Relaxed surfaces of BaVO3Cl (Pnma)

Miller indices refer to the conventional cell with roughly a = 10.4 Å, b = 5.3 Å, c = 7.3 Å. A slab's termination, or an adsorbate's site, needn't be the most stable one. Unless it was free, the lattice is the bulk crystal's, which may come from another functional.

A (001) slab (8 Ba, 8 Cl, 24 O and 8 V atoms), relaxed in r2SCAN+rVV10:
48
Lattice="5.2526 0 0 0 10.4388 0 0 0 29.9003" pbc="T T F"
O 1.313 3.664 7.924
Cl 3.939 9.473 8.723
O 0.06 6.158 8.818
O 2.567 6.158 8.818
Ba 3.939 2.105 8.946
V 1.313 4.733 9.144
V 3.939 5.7 9.828
Cl 1.313 1.069 10.044
Ba 1.313 8.355 10.092
O 2.675 4.211 10.204
O 5.204 4.211 10.204
O 3.939 6.798 11.025
O 3.939 1.542 11.572
Ba 1.313 3.188 12.448
O 2.668 9.47 12.397
O 5.211 9.47 12.397
Cl 1.313 6.312 12.549
V 3.939 0.451 12.772
V 1.313 9.975 13.458
Cl 3.939 4.14 13.706
O 0.039 0.96 13.83
O 2.587 0.96 13.83
Ba 3.939 7.267 13.798
O 1.313 8.898 14.662
O 1.313 3.679 15.238
Ba 3.939 2.047 16.102
O 0.039 6.18 16.07
O 2.587 6.18 16.07
Cl 3.939 9.36 16.195
V 1.313 4.756 16.442
V 3.939 5.67 17.129
Cl 1.313 1.092 17.351
O 2.668 4.251 17.503
O 5.211 4.251 17.503
Ba 1.313 8.408 17.452
O 3.939 6.762 18.328
O 3.939 1.579 18.875
O 2.675 9.431 19.696
O 5.204 9.431 19.696
Ba 1.313 3.135 19.809
Cl 1.313 6.288 19.856
V 3.939 0.48 20.073
V 1.313 9.952 20.757
Ba 3.939 7.324 20.955
O 0.06 0.938 21.082
O 2.567 0.938 21.082
Cl 3.939 4.253 21.177
O 1.313 8.884 21.977

A (100) slab (4 Ba, 4 Cl, 12 O and 4 V atoms), relaxed in r2SCAN+rVV10:
24
Lattice="5.2526 0 0 0 7.3068 0 0 0 25.1239" pbc="T T F"
Ba 3.939 4.377 8.227
O 3.939 1.636 8.502
Cl 1.313 3.175 8.732
O 0 6.549 9.003
O 2.627 6.549 9.003
V 3.939 0.406 9.533
V 1.313 6.919 10.31
O 2.647 0.733 10.895
O 5.232 0.733 10.895
Cl 3.939 4.13 11.142
O 1.313 5.72 11.4
Ba 1.313 2.913 12.016
Ba 3.939 6.567 13.108
O 3.939 2.066 13.723
Cl 1.313 0.477 13.982
O 0.02 4.386 14.229
O 2.606 4.386 14.229
V 3.939 3.265 14.814
V 1.313 4.059 15.59
O 0 2.896 16.121
O 2.626 2.896 16.121
Cl 3.939 6.829 16.392
O 1.313 5.289 16.622
Ba 1.313 0.724 16.897

A (301) slab (16 Ba, 16 Cl, 48 O and 16 V atoms), relaxed in r2SCAN+rVV10:
96
Lattice="5.2526 0 0 0 24.2791 0 0 0 29.3168" pbc="T T F"
O 3.939 22.108 8.041
Cl 1.313 3.53 8.698
O 0.033 10.71 8.914
O 2.593 10.71 8.914
Cl 3.939 18.62 9.063
Cl 3.939 7.567 9.296
Ba 3.939 2.163 9.388
O 3.939 13.066 9.392
V 3.939 22.781 9.465
O 2.634 24.155 9.474
O 5.244 24.155 9.474
V 3.939 11.496 9.772
Ba 1.313 6.428 9.937
Ba 3.939 15.64 10.035
V 1.313 10.473 10.2
Cl 1.313 14.453 10.382
V 1.313 23.342 10.433
Ba 1.313 19.597 10.537
O 0.012 21.971 10.502
O 2.614 21.971 10.502
O 1.313 8.899 10.729
O 3.939 4.425 10.978
O 2.651 11.236 11.238
O 5.227 11.236 11.238
O 0.044 17.378 11.902
O 2.582 17.378 11.902
O 1.313 23.943 11.946
Cl 3.939 1.295 12.262
V 3.939 5.16 12.434
O 0.028 6.358 12.387
O 2.598 6.358 12.387
Ba 3.939 9.041 12.42
O 3.939 19.658 12.363
Cl 3.939 14.312 12.792
V 3.939 18.105 12.813
Ba 1.313 12.688 13.014
Ba 3.939 22.373 13.076
V 1.313 17.069 13.341
V 1.313 5.481 13.546
Cl 1.313 20.819 13.454
O 2.654 4.267 13.562
O 5.224 4.267 13.562
Ba 1.313 1.822 13.783
O 1.313 15.525 13.805
Cl 1.313 9.682 14.014
O 3.939 11.279 14.305
O 2.67 17.799 14.268
O 5.209 17.799 14.268
O 1.313 6.133 15.012
O 0.044 23.892 15.049
O 2.583 23.892 15.049
Cl 3.939 7.729 15.303
O 3.939 1.886 15.512
Ba 3.939 15.59 15.534
V 3.939 11.931 15.771
O 0.028 13.145 15.754
O 2.598 13.145 15.754
Cl 3.939 20.872 15.863
V 3.939 0.343 15.975
Ba 1.313 19.317 16.241
Ba 3.939 4.724 16.303
Cl 1.313 3.1 16.525
V 1.313 23.586 16.504
Ba 1.313 8.37 16.896
O 2.654 11.054 16.93
O 5.225 11.054 16.93
V 1.313 12.252 16.883
O 1.313 22.032 16.954
Cl 1.313 16.117 17.055
O 2.67 0.033 17.415
O 5.208 0.033 17.415
O 3.939 17.748 17.37
O 0.025 6.175 18.078
O 2.601 6.175 18.078
O 1.313 12.987 18.339
O 3.939 8.513 18.587
O 2.639 19.72 18.815
O 5.24 19.72 18.815
Ba 3.939 22.094 18.78
Cl 3.939 2.958 18.935
V 3.939 18.349 18.884
V 3.939 6.939 19.117
Ba 1.313 1.771 19.281
Ba 3.939 10.984 19.379
V 1.313 5.916 19.545
O 0.008 17.536 19.843
O 2.618 17.536 19.843
O 1.313 4.346 19.925
Ba 1.313 15.249 19.929
V 1.313 18.91 19.851
Cl 1.313 9.845 20.021
Cl 1.313 23.071 20.254
O 2.659 6.702 20.403
O 5.219 6.702 20.403
Cl 3.939 13.882 20.619
O 1.313 19.583 21.276

A (101) slab (8 Ba, 8 Cl, 24 O and 8 V atoms), relaxed in r2SCAN+rVV10:
48
Lattice="5.2526 0 0 0 12.742 0 0 0 27.4286" pbc="T T F"
Cl 3.939 3.295 7.959
O 3.939 6.672 8.537
Ba 1.313 8.59 8.587
Cl 3.939 10.029 8.556
Ba 1.313 2.825 9.432
O 0.076 0.334 9.672
O 2.551 0.334 9.672
V 3.939 6.447 10.128
O 1.313 10.494 10.344
O 2.651 5.106 10.652
O 5.228 5.106 10.652
O 0.04 7.506 10.714
O 2.587 7.506 10.714
V 3.939 0.505 10.752
V 1.313 12.088 10.753
O 3.939 2.071 11.159
V 1.313 6.128 11.261
O 2.668 12.246 11.907
O 5.211 12.246 11.907
Ba 3.939 9.7 11.96
Cl 1.313 2.582 12.614
O 1.313 5.932 12.861
Ba 3.939 4.072 13.101
Cl 1.313 9.569 13.575
Cl 3.939 7.191 13.853
Ba 1.313 12.688 14.327
O 3.939 10.828 14.567
Cl 3.939 1.437 14.815
O 0.042 4.514 15.522
O 2.585 4.514 15.522
Ba 1.313 7.06 15.469
V 3.939 10.632 16.167
O 1.313 1.947 16.27
V 1.313 3.513 16.676
V 3.939 4.673 16.676
O 2.666 9.255 16.714
O 5.213 9.255 16.714
O 0.025 11.655 16.777
O 2.601 11.655 16.777
O 3.939 6.266 17.085
V 1.313 10.314 17.301
O 2.702 3.684 17.757
O 5.177 3.684 17.757
Ba 3.939 1.193 17.996
Ba 3.939 8.17 18.841
Cl 1.313 6.732 18.873
O 1.313 10.088 18.892
Cl 1.313 0.723 19.47
